Relaxed point defects in Ca2SiO4 (I4/mmm)

Each is one defect in a periodic cell, named by the atoms that it adds and removes. Nearby atoms may have rearranged, and its site needn't be the most stable one. Unless it was free, the lattice is the bulk crystal's, which may come from another functional.

One interstitial Be atom (BeCa18O36Si9, charge +2), loosely relaxed in r2SCAN:
64
Lattice="-5.3498 -5.3498 -5.8191 -5.3498 5.3498 -5.8191 5.3498 -5.3498 -5.8191" pbc="T T T"
O -5.341 -5.341 -15.658
O -3.63 -3.567 -13.453
Ca -1.782 -8.917 -13.361
O -3.556 -7.126 -13.442
Ca -1.783 -5.372 -13.371
Ca -1.781 -1.763 -13.37
Ca -5.32 -5.339 -13.343
Ca -5.319 -1.796 -13.342
O -1.783 -3.569 -11.784
O -7.133 -1.73 -11.759
O -1.783 -7.156 -11.662
Si -3.514 -3.568 -11.667
Si -0.052 -3.567 -11.662
O -0.024 -8.917 -11.62
O -3.561 -5.342 -11.613
O -0.006 -5.342 -11.612
O -3.559 -1.793 -11.614
O -0.007 -1.792 -11.613
O -5.295 -3.567 -11.524
Ca -1.785 -5.558 -10.035
Ca -1.783 -1.578 -10.036
Ca -1.782 -8.917 -9.92
O -7.131 -3.566 -9.869
Ca -8.904 -1.754 -9.94
Ca -5.362 -1.752 -9.94
O 0.009 -7.144 -9.838
O -7.133 -0.065 -9.832
O -3.575 0.01 -9.838
O -3.212 -3.568 -9.697
O -0.354 -3.569 -9.701
Be -1.785 -3.567 -8.731
O -1.783 -4.998 -7.761
O -1.783 -2.138 -7.762
O 1.795 -5.358 -7.623
O -5.359 -1.774 -7.623
O -5.286 1.78 -7.631
O -1.782 1.783 -7.593
Ca -3.595 0.013 -7.521
Ca -3.6 3.551 -7.522
Ca -3.775 -3.568 -7.427
Ca 0.206 -3.567 -7.428
O -1.783 -0.056 -5.938
O -3.558 -5.343 -5.849
Si -1.783 -5.298 -5.801
O -0.007 -5.344 -5.85
Si 1.785 -5.35 -5.821
O 3.566 -5.327 -5.842
O 1.807 -3.567 -5.8
Si -5.351 -1.785 -5.821
O -3.558 -1.792 -5.85
Si -1.782 -1.837 -5.797
O -0.007 -1.791 -5.849
Si 1.785 -1.785 -5.82
Si -1.784 1.782 -5.822
O -1.783 -3.567 -5.679
O -3.62 1.783 -5.703
Ca -3.588 -3.568 -4.093
Ca 0.02 -3.567 -4.091
Ca -3.552 -0.031 -4.121
Ca -0.013 -0.034 -4.12
O 1.776 -1.796 -4.019
O -1.785 -1.722 -4.01
O -0.011 -0.008 -1.804
Si -0.001 0 -0.002

One interstitial Be atom (BeCa18O36Si9), loosely relaxed in r2SCAN:
64
Lattice="-5.3498 -5.3498 -5.8191 -5.3498 5.3498 -5.8191 5.3498 -5.3498 -5.8191" pbc="T T T"
O -5.318 -5.345 -15.659
O -3.484 -7.071 -13.458
O -3.522 -3.555 -13.454
O -7.131 -3.542 -13.466
Ca -5.346 -5.31 -13.37
Ca -5.32 -1.802 -13.361
Ca -1.782 -8.915 -13.333
Ca -1.783 -5.305 -13.343
Ca -1.783 -1.798 -13.342
O -5.382 -3.556 -11.739
O -3.573 -1.779 -11.667
O -0.053 -8.902 -11.635
Si -3.546 -7.096 -11.62
O -1.783 -7.094 -11.602
Si -0.02 -7.095 -11.618
O -3.585 -5.332 -11.634
O -1.783 -3.572 -11.559
Si -3.602 -3.549 -11.646
Si -7.133 -0.07 -11.596
Si -3.541 -0.022 -11.621
O -1.783 -0.021 -11.612
Si -0.024 -0.021 -11.621
O -7.132 -1.797 -11.525
Ca -8.908 -1.756 -9.963
Ca -5.357 -1.756 -9.963
Ca -1.785 -5.325 -9.947
O -3.797 -3.522 -9.899
O 0.233 -3.521 -9.9
O -7.132 0.127 -9.87
O 0.032 -7.117 -9.836
O -7.133 -3.566 -9.812
Ca -1.782 -1.98 -9.787
O -3.599 0.006 -9.84
Be -1.781 -4.163 -7.717
O -1.787 -5.649 -7.58
O 1.832 -5.343 -7.639
Ca -3.947 -3.455 -7.642
Ca 0.383 -3.456 -7.644
O -5.431 -1.721 -7.637
O -1.786 -1.469 -7.616
Ca -3.57 0.04 -7.55
O -5.395 1.794 -7.635
Ca -3.598 3.546 -7.542
O -1.784 -3.631 -6.207
O -3.581 -1.807 -5.88
O 0.014 -1.808 -5.883
Si -1.783 -1.744 -5.913
O -3.534 1.793 -5.921
O -3.572 -5.338 -5.846
O 0.006 -5.337 -5.849
O 1.838 -3.552 -5.816
O -5.332 0.019 -5.814
Si -5.313 1.801 -5.828
Si -1.783 1.783 -5.823
O -5.343 3.571 -5.849
O -1.782 0.021 -5.719
Ca -3.583 -3.556 -4.153
Ca 0.016 -3.556 -4.154
Ca 3.567 -3.585 -4.112
O -1.782 -1.939 -4.125
Ca -3.545 -0.005 -4.145
Ca -0.02 -0.005 -4.144
O 1.749 -1.768 -4.018
O -0.047 0.008 -1.819

One interstitial Be atom (BeCa18O36Si9, charge +1, atomic moments summing to 0.6 μB), loosely relaxed in r2SCAN:
64
Lattice="-5.3498 -5.3498 -5.8191 -5.3498 5.3498 -5.8191 5.3498 -5.3498 -5.8191" pbc="T T T"
O -5.314 -5.349 -15.661
O -3.48 -7.084 -13.456
O -3.543 -3.557 -13.453
Ca -5.35 -5.317 -13.363
Ca -1.783 -5.308 -13.353
O -7.132 -3.549 -13.448
Ca -5.324 -1.808 -13.357
Ca -1.783 -1.804 -13.355
O -5.369 -3.559 -11.685
O -3.58 -1.782 -11.654
O -0.063 -8.904 -11.63
Si -3.543 -7.096 -11.614
O -1.783 -7.084 -11.595
Si -0.023 -7.096 -11.613
O -3.584 -5.334 -11.64
Si -3.589 -3.555 -11.646
O -1.783 -3.564 -11.586
O -7.133 -1.783 -11.57
Si -7.133 -0.066 -11.591
Si -3.546 -0.019 -11.625
O -1.783 -0.037 -11.602
Si -0.02 -0.019 -11.625
Ca -1.783 -5.339 -9.986
Ca -8.912 -1.766 -9.965
Ca -5.353 -1.767 -9.964
O -3.691 -3.549 -9.858
O 0.126 -3.548 -9.859
Ca -1.783 -1.85 -9.886
O -7.133 0.127 -9.875
O 0.031 -7.113 -9.834
O -3.602 0 -9.841
Be -1.782 -4.093 -7.683
O -1.785 -5.568 -7.649
O 1.834 -5.344 -7.634
Ca -3.979 -3.456 -7.606
Ca 0.414 -3.455 -7.607
O -5.436 -1.735 -7.636
O -1.784 -1.586 -7.648
O -5.373 1.794 -7.635
Ca 3.567 -3.567 -7.515
Ca -3.566 0.033 -7.544
Ca -3.593 3.542 -7.538
O -1.783 -3.619 -6.216
O -3.563 -5.326 -5.863
O -0.003 -5.326 -5.865
O -3.582 -1.814 -5.883
O 0.016 -1.814 -5.884
Si -1.783 -1.746 -5.909
O -3.547 1.791 -5.867
O 1.847 -3.554 -5.811
O -5.332 0.016 -5.821
O -1.783 0.009 -5.764
Si -5.327 1.795 -5.827
Si -1.783 1.782 -5.819
O -5.336 3.569 -5.835
Ca -3.593 -3.555 -4.139
Ca 0.027 -3.555 -4.139
Ca 3.567 -3.574 -4.106
O -1.783 -1.938 -4.13
Ca -3.548 -0.011 -4.145
Ca -0.017 -0.011 -4.145
O 1.752 -1.764 -4.015
O -1.783 1.782 -4.004
O -0.051 0.007 -1.815
